Relaxed structures: Os(0001) on Ti-ended Ti2SC(0001) (211 MAX structure)

The metal film is strained to fit the substrate, and the learned potential PET-MAD placed it. DFT then relaxed the substrate's upper half and the film's two nearest planes, with the rest of the film rigid.

The substrate's slab alone (14 C, 14 S and 28 Ti atoms), relaxed in r2SCAN+rVV10:
56
Lattice="1.5977 -8.302 0 7.9886 -2.7673 0 0 0 29.2316" pbc="T T F"
S 7.988 -10.147 5.5
S 3.195 -7.38 5.5
S 6.391 -7.38 5.5
S 1.597 -4.612 5.5
S 4.793 -4.612 5.5
S 7.988 -4.612 5.5
S 3.195 -1.845 5.5
Ti 6.39 -9.224 7.004
Ti 1.597 -6.457 7.004
Ti 4.792 -6.457 7.004
Ti 7.988 -6.457 7.004
Ti 3.194 -3.69 7.004
Ti 6.39 -3.69 7.004
Ti 1.597 -0.922 7.004
C 4.793 -8.302 8.258
C 7.988 -8.302 8.258
C 3.195 -5.535 8.258
C 6.391 -5.535 8.258
C 1.597 -2.767 8.258
C 4.793 -2.767 8.258
C 0 0 8.258
Ti 7.989 -10.147 9.351
Ti 3.195 -7.38 9.351
Ti 6.391 -7.38 9.351
Ti 1.598 -4.612 9.351
Ti 4.793 -4.612 9.351
Ti 7.989 -4.612 9.351
Ti 3.195 -1.845 9.351
S 6.391 -9.224 11.041
S 1.598 -6.457 11.041
S 4.793 -6.457 11.041
S 7.989 -6.457 11.041
S 3.195 -3.69 11.041
S 6.391 -3.69 11.041
S 1.598 -0.922 11.041
Ti 7.989 -10.147 12.718
Ti 3.196 -7.38 12.718
Ti 6.391 -7.38 12.718
Ti 1.598 -4.612 12.718
Ti 4.793 -4.612 12.718
Ti 7.989 -4.612 12.718
Ti 3.196 -1.845 12.718
C 4.793 -8.302 13.901
C 7.989 -8.302 13.901
C 3.195 -5.535 13.901
C 6.391 -5.535 13.901
C 1.598 -2.768 13.901
C 4.793 -2.768 13.901
C 0 0 13.901
Ti 6.39 -9.225 14.904
Ti 1.597 -6.458 14.904
Ti 4.793 -6.457 14.904
Ti 7.988 -6.457 14.904
Ti 3.195 -3.69 14.904
Ti 6.39 -3.69 14.904
Ti 1.597 -0.923 14.904

The strained film alone (36 Os atoms), relaxed in r2SCAN+rVV10:
36
Lattice="1.5977 -8.302 0 7.9886 -2.7673 0 0 0 29.2316" pbc="T T F"
Os 7.528 -8.049 17.312
Os 4.865 -7.126 17.312
Os 2.202 -6.204 17.312
Os 6.995 -5.282 17.312
Os 4.332 -4.359 17.312
Os 1.67 -3.437 17.312
Os 6.463 -2.514 17.312
Os 3.8 -1.592 17.312
Os 1.137 -0.669 17.312
Os 6.995 -9.586 19.348
Os 4.332 -8.664 19.348
Os 1.669 -7.741 19.348
Os 6.462 -6.819 19.348
Os 3.799 -5.896 19.348
Os 1.137 -4.974 19.348
Os 5.93 -4.052 19.348
Os 3.267 -3.129 19.348
Os 0.604 -2.207 19.348
Os 7.526 -8.048 21.454
Os 4.863 -7.125 21.454
Os 2.2 -6.203 21.454
Os 6.993 -5.28 21.454
Os 4.33 -4.358 21.454
Os 1.668 -3.435 21.454
Os 6.461 -2.513 21.454
Os 3.798 -1.591 21.454
Os 1.135 -0.668 21.454
Os 6.993 -9.585 23.61
Os 4.33 -8.663 23.61
Os 1.668 -7.74 23.61
Os 6.461 -6.818 23.61
Os 3.798 -5.895 23.61
Os 1.135 -4.973 23.61
Os 5.928 -4.05 23.61
Os 3.265 -3.128 23.61
Os 0.602 -2.206 23.61
